Relaxed point defects in BiNbO4 (P-1)

Each is one defect in a periodic cell, named by the atoms that it adds and removes. Nearby atoms may have rearranged, and its site needn't be the most stable one. Unless it was free, the lattice is the bulk crystal's, which may come from another functional.

One Nb vacancy (Bi12Nb11O48, charge -5), relaxed in r2SCAN:
71
Lattice="5.5366 -7.9268 0.0914 5.5097 -1.9863 -7.7195 11.0708 7.1004 0.1113" pbc="T T T"
O 10.114 0.323 -7.333
O 10.019 -7.137 -7.229
O 15.339 0.065 -7.177
O 8.523 -3.27 -6.671
O 14.108 -2.788 -6.747
Bi 12.471 -1.108 -6.695
Bi 12.32 -8.341 -6.641
O 11.075 -2.699 -6.57
Bi 17.705 -1.058 -6.613
O 14.077 4.117 -6.533
O 16.935 -3.077 -6.274
O 5.798 -2.498 -6.291
Nb 6.898 -4.146 -6.202
Nb 12.468 3.127 -6.25
O 13.456 -6.49 -5.935
O 7.683 -6.022 -5.917
O 13.313 1.384 -5.768
O 10.629 2.514 -5.526
O 10.302 -5.007 -5.26
Nb 9.563 0.936 -5.262
O 16.158 2.165 -5.333
Nb 9.455 -6.589 -5.215
O 8.284 -0.909 -5.19
O 19.234 -1.362 -5.06
Nb 15.019 0.708 -5.049
O 10.825 -8.068 -4.873
O 10.935 -0.51 -4.866
Bi 15.018 -2.856 -4.778
Bi 9.703 -2.65 -4.824
O 13.684 -1.074 -4.787
O 16.345 -0.741 -4.817
Bi 4.065 -2.139 -4.713
O 7.492 -3.752 -4.282
O 13.144 -3.974 -4.09
O 12.935 3.597 -4.126
O 9.257 1.216 -3.401
O 9.061 -6.575 -3.32
O 14.662 0.95 -3.221
Bi 7.011 -0.137 -3.025
O 5.785 -2.071 -2.933
Bi 7.07 -7.717 -2.802
Bi 12.431 -0.383 -2.839
O 11.3 -2.33 -2.642
O 16.77 -2.638 -2.525
O 2.803 -1.496 -2.508
O 8.371 -1.726 -2.352
Nb 12.62 -3.766 -2.343
Nb 7.065 -3.561 -2.29
Nb 12.632 3.892 -2.289
O 11.427 -5.248 -2.177
O 5.916 -5.076 -2.218
O 13.833 -1.973 -2.187
O 11.464 2.381 -2
O 8.81 -4.301 -1.709
O 8.842 3.489 -1.662
O 14.332 3.15 -1.577
O 5.299 0.204 -1.465
Nb 9.748 -6.014 -1.3
Nb 9.634 1.716 -1.333
O 10.685 -0.057 -1.185
O 7.98 0.794 -1.17
Nb 15.188 1.396 -1.184
O 16.289 -0.297 -1.09
O 8.101 -6.989 -0.896
O 13.607 0.446 -0.798
Bi 9.908 5.64 -0.811
O 6.57 -2.906 -0.582
Bi 9.694 -1.89 -0.63
Bi 4.669 -1.741 -0.643
O 12.194 -3.295 -0.21
O 12.103 4.451 -0.217

One Nb vacancy (Bi12Nb11O48, charge -3), loosely relaxed in r2SCAN:
71
Lattice="5.5366 -7.9268 0.0914 5.5097 -1.9863 -7.7195 11.0708 7.1004 0.1113" pbc="T T T"
O 9.993 -7.281 -7.264
O 10.09 0.457 -7.281
O 15.513 0.099 -7.159
O 14.275 -3.754 -6.987
Bi 12.297 -8.443 -6.725
O 8.515 -3.249 -6.688
Bi 12.238 -0.744 -6.714
O 13.99 4.093 -6.598
Bi 17.674 -1.048 -6.528
O 11.396 -2.822 -6.401
Nb 6.917 -4.206 -6.268
O 5.834 -2.482 -6.323
Nb 12.539 -4.492 -6.216
Nb 12.317 3.242 -6.19
O 13.275 1.418 -5.983
O 13.323 -6.357 -5.916
O 7.782 -5.98 -5.921
O 16.974 -2.969 -5.875
O 10.737 -5.257 -5.522
O 16.148 2.258 -5.384
O 8.323 -0.846 -5.288
Nb 9.509 -6.673 -5.179
Nb 9.497 0.959 -5.181
O 10.669 2.421 -5.241
O 19.345 -1.323 -5.064
O 13.781 -1.042 -5.147
Nb 14.985 0.775 -5.114
O 10.861 -0.48 -4.887
O 5.296 -0.178 -4.914
Bi 9.652 -2.505 -4.715
O 16.394 -0.569 -4.728
Bi 15.159 4.884 -4.727
O 13.18 -3.934 -4.569
Bi 14.988 -2.702 -4.314
O 7.492 -3.74 -4.24
O 13.007 3.559 -4.121
O 9.081 -6.358 -3.36
O 14.601 1.02 -3.296
O 9.109 1.142 -3.332
O 5.623 -2.192 -2.802
Bi 6.873 0.241 -2.76
Bi 7.054 -7.667 -2.723
O 11.055 -2.21 -2.74
Bi 12.427 -0.422 -2.714
O 11.264 5.232 -2.635
O 14.073 -1.846 -2.479
Nb 6.987 -3.496 -2.376
O 8.269 -1.685 -2.416
O 2.784 -1.511 -2.38
Nb 12.629 3.802 -2.303
O 11.452 -5.615 -2.163
O 5.942 -5.062 -2.202
O 11.556 2.231 -2.036
O 9.122 3.509 -1.672
O 8.909 -4.054 -1.615
O 14.329 3.118 -1.547
Nb 9.816 -5.85 -1.318
O 5.175 0.145 -1.26
Nb 9.671 1.806 -1.291
Nb 15.186 1.323 -1.219
O 16.359 -0.318 -1.143
Bi 9.854 -2.047 -1.045
O 10.778 -0.128 -1.047
O 8.03 0.774 -0.95
O 8.112 -6.894 -0.927
O 13.615 0.331 -0.853
Bi 9.8 5.566 -0.898
Bi 4.388 -1.813 -0.819
O 6.59 -2.977 -0.434
O 12.084 4.397 -0.23
O 11.536 -2.97 -0.069

One Nb vacancy (Bi12Nb11O48, charge -4, atomic moments summing to 0.9 μB), loosely relaxed in r2SCAN:
71
Lattice="5.5366 -7.9268 0.0914 5.5097 -1.9863 -7.7195 11.0708 7.1004 0.1113" pbc="T T T"
O 10.147 0.331 -7.335
O 9.98 -7.183 -7.206
O 15.357 0.071 -7.186
O 8.556 -3.353 -6.735
O 14.109 -2.796 -6.748
O 11.051 -2.704 -6.655
Bi 12.493 -1.118 -6.714
Bi 12.333 -8.308 -6.638
Bi 17.724 -1.06 -6.568
O 14.092 4.137 -6.556
O 5.837 -2.495 -6.306
Nb 12.477 3.13 -6.251
Nb 6.878 -4.187 -6.228
O 16.938 -3.08 -6.249
O 13.491 -6.487 -5.938
O 7.675 -6.026 -5.874
O 13.329 1.391 -5.787
O 10.671 2.492 -5.501
O 10.32 -5.022 -5.255
Nb 9.591 0.918 -5.262
O 16.159 2.182 -5.346
Nb 9.462 -6.595 -5.182
O 8.304 -0.931 -5.223
O 19.245 -1.373 -5.014
Nb 15.015 0.714 -5.031
O 10.84 -8.056 -4.854
Bi 9.742 -2.669 -4.893
O 10.947 -0.55 -4.882
Bi 15.011 -2.85 -4.778
Bi 4.102 -2.155 -4.771
O 13.709 -1.054 -4.795
O 16.357 -0.72 -4.795
O 7.472 -3.726 -4.269
O 13.112 -3.944 -4.108
O 12.998 3.616 -4.116
O 9.269 1.176 -3.402
O 9.036 -6.532 -3.295
O 14.642 1.007 -3.222
Bi 7.03 -0.133 -3.019
O 5.744 -2.063 -2.907
Bi 7.055 -7.686 -2.753
Bi 12.411 -0.375 -2.838
O 11.28 -2.329 -2.631
O 11.29 5.278 -2.61
Nb 12.616 -3.759 -2.354
O 2.835 -1.472 -2.38
O 5.935 -5.131 -2.259
Nb 7.038 -3.582 -2.327
O 8.3 -1.742 -2.264
Nb 12.649 3.871 -2.288
O 11.408 -5.23 -2.176
O 13.828 -1.967 -2.196
O 11.484 2.375 -2.017
O 8.851 3.49 -1.7
O 8.752 -4.274 -1.635
O 5.275 0.214 -1.509
O 14.39 3.213 -1.523
Nb 9.743 -5.983 -1.292
Nb 9.643 1.718 -1.328
O 10.683 -0.054 -1.192
O 7.968 0.828 -1.173
Nb 15.187 1.397 -1.17
O 16.273 -0.307 -1.107
O 8.102 -6.971 -0.858
Bi 4.603 -1.72 -0.759
O 13.593 0.471 -0.829
Bi 9.884 5.629 -0.823
O 6.351 -2.99 -0.59
Bi 9.72 -1.9 -0.626
O 12.207 -3.277 -0.211
O 12.091 4.404 -0.205

One Nb vacancy (Bi12Nb11O48, charge -1, atomic moments summing to 1.7 μB), loosely relaxed in r2SCAN:
71
Lattice="5.5366 -7.9268 0.0914 5.5097 -1.9863 -7.7195 11.0708 7.1004 0.1113" pbc="T T T"
O 10.101 0.371 -7.289
O 9.933 -7.251 -7.181
O 15.559 0.038 -7.167
O 13.054 -4.146 -7.091
O 8.457 -3.239 -6.736
Bi 12.176 -0.686 -6.699
O 11.075 -2.523 -6.641
Bi 6.767 -0.441 -6.639
Bi 17.758 -1.086 -6.533
O 14.036 4.258 -6.499
Nb 6.843 -4.23 -6.338
O 5.795 -2.524 -6.27
O 16.818 -3.056 -6.184
Nb 12.412 3.206 -6.211
O 7.706 -6.006 -5.971
O 13.418 -6.452 -5.881
O 13.352 1.469 -5.817
O 10.363 -5.013 -5.384
O 16.19 2.153 -5.375
O 10.692 2.461 -5.428
Nb 9.487 -6.56 -5.17
Nb 9.475 0.993 -5.179
O 13.811 -1.087 -5.12
O 8.318 -0.895 -5.148
Nb 15.019 0.701 -5.095
Bi 9.796 -2.604 -4.913
O 19.229 -1.342 -4.88
O 5.302 -0.115 -4.88
O 10.946 -0.46 -4.832
O 16.414 -0.733 -4.714
Bi 15.114 4.936 -4.656
Bi 15.185 -2.693 -4.39
O 7.496 -3.87 -4.308
O 13.142 -4.008 -4.107
O 12.969 3.685 -4.129
O 9.004 -6.389 -3.298
O 14.701 0.961 -3.263
O 9.122 1.206 -3.316
Bi 7.043 -0.093 -2.88
Bi 7.071 -7.683 -2.798
Bi 12.501 -0.31 -2.816
O 16.705 -2.651 -2.583
O 11.294 -2.369 -2.612
O 5.87 -2.115 -2.632
Nb 7.187 -3.555 -2.535
Nb 12.678 -3.872 -2.372
O 13.955 -2.017 -2.417
O 8.373 -1.797 -2.37
O 2.736 -1.466 -2.268
Nb 12.604 3.829 -2.295
O 11.47 -5.299 -2.113
O 11.448 2.349 -2.088
O 5.957 -4.877 -1.958
O 8.858 -4.151 -1.598
O 8.796 3.403 -1.568
O 5.145 0.234 -1.486
O 14.27 3.135 -1.545
Nb 9.673 -5.97 -1.286
O 10.802 -0.064 -1.28
Nb 9.657 1.629 -1.262
Nb 15.195 1.394 -1.16
O 16.299 -0.285 -1.129
O 8.057 -6.877 -0.866
Bi 9.992 -2.068 -0.91
O 13.609 0.378 -0.889
O 8.095 0.573 -0.93
Bi 15.395 -2.231 -0.722
Bi 4.392 -1.658 -0.725
O 11.966 4.44 -0.288
O 12.153 -3.141 -0.215
O 6.8 -2.896 -0.007

One Nb vacancy (Bi12Nb11O48, charge +1), loosely relaxed in r2SCAN:
71
Lattice="5.5366 -7.9268 0.0914 5.5097 -1.9863 -7.7195 11.0708 7.1004 0.1113" pbc="T T T"
O 9.874 -7.253 -7.191
O 15.608 0.07 -7.167
O 9.96 0.453 -7.221
O 13.773 -3.882 -7.026
Bi 12.058 -8.398 -6.75
O 13.052 -4.961 -6.801
Bi 12.3 -0.816 -6.824
O 8.501 -3.237 -6.702
O 11.258 -2.682 -6.605
Bi 17.749 -1.089 -6.539
O 13.989 4.242 -6.522
Nb 6.862 -4.234 -6.32
O 5.816 -2.447 -6.298
Nb 12.37 3.188 -6.224
O 16.809 -3.035 -6.149
O 7.702 -5.978 -5.948
O 13.331 1.465 -5.885
O 16.159 2.221 -5.4
O 10.595 2.515 -5.444
O 10.377 -5.023 -5.271
O 13.834 -1.11 -5.252
O 8.066 -0.206 -5.27
Nb 9.444 -6.611 -5.094
Nb 15.025 0.724 -5.138
Nb 9.702 0.847 -5.091
Bi 9.92 -2.909 -4.966
O 19.22 -1.322 -4.872
O 10.778 -8.032 -4.79
O 11.002 -0.439 -4.811
O 16.397 -0.703 -4.731
Bi 15.061 4.91 -4.662
Bi 15.193 -2.732 -4.49
O 7.488 -3.826 -4.283
O 13.178 -4.157 -4.089
O 12.952 3.673 -4.138
O 8.979 -6.381 -3.255
O 14.654 0.939 -3.299
O 9.195 1.207 -3.283
Bi 7.061 -0.023 -2.9
Bi 7.027 -7.686 -2.779
Bi 12.585 -0.318 -2.766
O 11.282 -2.438 -2.738
O 16.706 -2.648 -2.592
O 5.858 -2.067 -2.619
Nb 7.155 -3.529 -2.502
O 8.379 -1.747 -2.484
Nb 12.68 -3.893 -2.379
O 13.917 -2.054 -2.403
O 2.759 -1.463 -2.286
Nb 12.598 3.875 -2.306
O 11.439 -5.289 -2.052
O 5.902 -4.899 -2.07
O 11.482 2.349 -2.051
O 8.867 -4.095 -1.591
O 14.28 3.163 -1.554
O 8.78 3.399 -1.507
O 5.158 0.277 -1.366
O 10.829 -0.094 -1.258
Nb 9.714 1.68 -1.26
Nb 9.652 -5.962 -1.212
Nb 15.166 1.444 -1.2
O 16.309 -0.26 -1.081
Bi 9.976 -2.077 -1.037
O 13.617 0.366 -0.909
O 8.128 0.597 -0.91
O 8.01 -6.864 -0.844
Bi 4.47 -1.697 -0.754
Bi 15.384 -2.223 -0.721
O 11.989 4.483 -0.275
O 12.017 -3.091 -0.239
O 6.686 -3.294 -0.072

One Nb vacancy (Bi12Nb11O48, charge -2, atomic moments summing to 0.8 μB), loosely relaxed in r2SCAN:
71
Lattice="5.5366 -7.9268 0.0914 5.5097 -1.9863 -7.7195 11.0708 7.1004 0.1113" pbc="T T T"
O 13.245 -3.891 -7.418
O 10.137 0.385 -7.31
O 9.907 -7.252 -7.179
O 15.541 0.021 -7.174
O 8.452 -3.248 -6.7
Bi 12.171 -0.742 -6.696
Bi 12.287 -8.349 -6.593
O 10.992 -2.52 -6.603
Bi 17.753 -1.091 -6.538
O 14.061 4.248 -6.478
Nb 6.834 -4.212 -6.309
O 16.838 -3.065 -6.226
O 5.803 -2.507 -6.236
Nb 12.448 3.202 -6.234
O 13.429 -6.44 -5.959
O 7.689 -6.006 -5.953
O 13.339 1.438 -5.797
O 10.692 2.48 -5.474
O 10.317 -4.989 -5.359
O 16.164 2.152 -5.38
Nb 9.475 -6.557 -5.189
O 8.294 -0.864 -5.181
Nb 9.481 1.014 -5.23
O 13.804 -1.118 -5.115
Nb 15.016 0.684 -5.093
Bi 9.723 -2.589 -4.861
O 19.222 -1.335 -4.886
O 10.84 -8.025 -4.803
O 10.939 -0.447 -4.836
Bi 4.057 -2.133 -4.737
O 16.418 -0.738 -4.731
Bi 15.188 -2.716 -4.399
O 7.48 -3.865 -4.273
O 13.217 -4.046 -4.112
O 12.961 3.671 -4.125
O 9.136 1.229 -3.36
O 9.037 -6.438 -3.295
O 14.727 0.941 -3.256
Bi 7.07 -0.089 -2.913
Bi 7.094 -7.714 -2.809
Bi 12.457 -0.344 -2.842
O 11.353 -2.371 -2.658
O 5.867 -2.085 -2.718
O 16.704 -2.652 -2.582
Nb 7.156 -3.533 -2.472
O 13.986 -2.017 -2.451
O 8.444 -1.786 -2.46
Nb 12.702 -3.864 -2.386
O 2.753 -1.488 -2.307
Nb 12.632 3.845 -2.288
O 11.485 -5.286 -2.137
O 11.463 2.352 -2.076
O 5.935 -4.873 -1.943
O 8.888 -4.169 -1.642
O 8.846 3.428 -1.596
O 5.214 0.237 -1.454
O 14.266 3.099 -1.54
Nb 9.702 -5.988 -1.303
O 10.764 -0.077 -1.31
Nb 9.678 1.638 -1.285
Nb 15.177 1.357 -1.162
O 16.319 -0.291 -1.113
O 8.073 0.633 -0.984
O 8.089 -6.896 -0.863
Bi 9.935 -2.102 -0.894
O 13.605 0.335 -0.884
Bi 15.4 -2.245 -0.737
Bi 4.52 -1.659 -0.611
O 6.829 -2.681 -0.309
O 11.973 4.455 -0.277
O 12.272 -3.167 -0.234

One Nb vacancy (Bi12Nb11O48, atomic moments summing to 0.9 μB), loosely relaxed in r2SCAN:
71
Lattice="5.5366 -7.9268 0.0914 5.5097 -1.9863 -7.7195 11.0708 7.1004 0.1113" pbc="T T T"
O 10.01 -7.26 -7.221
O 15.661 0.013 -7.152
O 9.818 0.416 -7.229
O 8.533 -3.221 -6.696
Bi 12.249 -0.792 -6.749
Bi 17.695 -1.157 -6.623
Bi 6.641 -0.508 -6.623
O 19.542 -3.689 -6.49
Nb 6.911 -4.206 -6.353
O 14.018 -3.62 -6.407
O 11.364 -2.792 -6.435
Nb 12.387 -4.568 -6.287
O 5.835 -2.504 -6.305
Nb 12.424 3.19 -6.241
O 16.798 -3.079 -6.126
O 7.777 -5.978 -5.935
O 13.382 1.428 -5.943
O 13.265 -6.236 -5.624
O 10.621 -5.157 -5.4
O 16.237 2.17 -5.397
O 10.713 2.4 -5.328
O 13.795 -1.036 -5.21
Nb 15.037 0.74 -5.154
Nb 9.539 0.972 -5.184
Nb 9.449 -6.639 -5.122
O 8.188 -0.827 -5.074
O 19.277 -1.315 -4.962
Bi 9.612 -2.523 -4.852
O 10.825 -0.523 -4.926
O 5.274 -0.162 -4.898
O 16.366 -0.762 -4.684
Bi 15.066 4.897 -4.671
Bi 15.035 -2.685 -4.436
O 7.514 -3.76 -4.277
O 13.042 3.621 -4.134
O 12.727 -3.769 -4.048
O 9.122 -6.364 -3.297
O 14.618 1.03 -3.326
O 9.234 1.086 -3.29
O 11.974 -3.766 -2.935
Bi 7.191 -0.09 -2.885
O 11.307 -2.583 -2.787
Bi 17.916 -0.689 -2.822
Bi 12.615 -0.2 -2.755
O 5.823 -2.054 -2.708
O 16.833 -2.656 -2.582
Nb 7.154 -3.543 -2.456
O 14.064 -1.803 -2.518
O 2.837 -1.456 -2.516
O 8.423 -1.796 -2.385
Nb 12.679 3.799 -2.301
O 5.926 -4.965 -2.206
O 11.63 2.241 -2.069
O 8.865 -4.23 -1.692
O 9.156 3.444 -1.646
O 14.425 3.262 -1.545
O 5.265 0.483 -1.39
Nb 9.726 1.733 -1.303
Nb 9.434 -6.069 -1.199
O 16.281 -0.286 -1.217
O 10.896 -0.165 -1.176
Nb 15.282 1.399 -1.194
Bi 4.382 -1.695 -1.004
O 7.949 -7.069 -0.871
Bi 15.275 -2.367 -0.86
O 13.612 0.492 -0.912
O 8.119 0.69 -0.914
Bi 9.938 -2.023 -0.648
O 6.628 -3.064 -0.326
O 12.114 4.434 -0.303
O 11.93 -3.168 -0.137
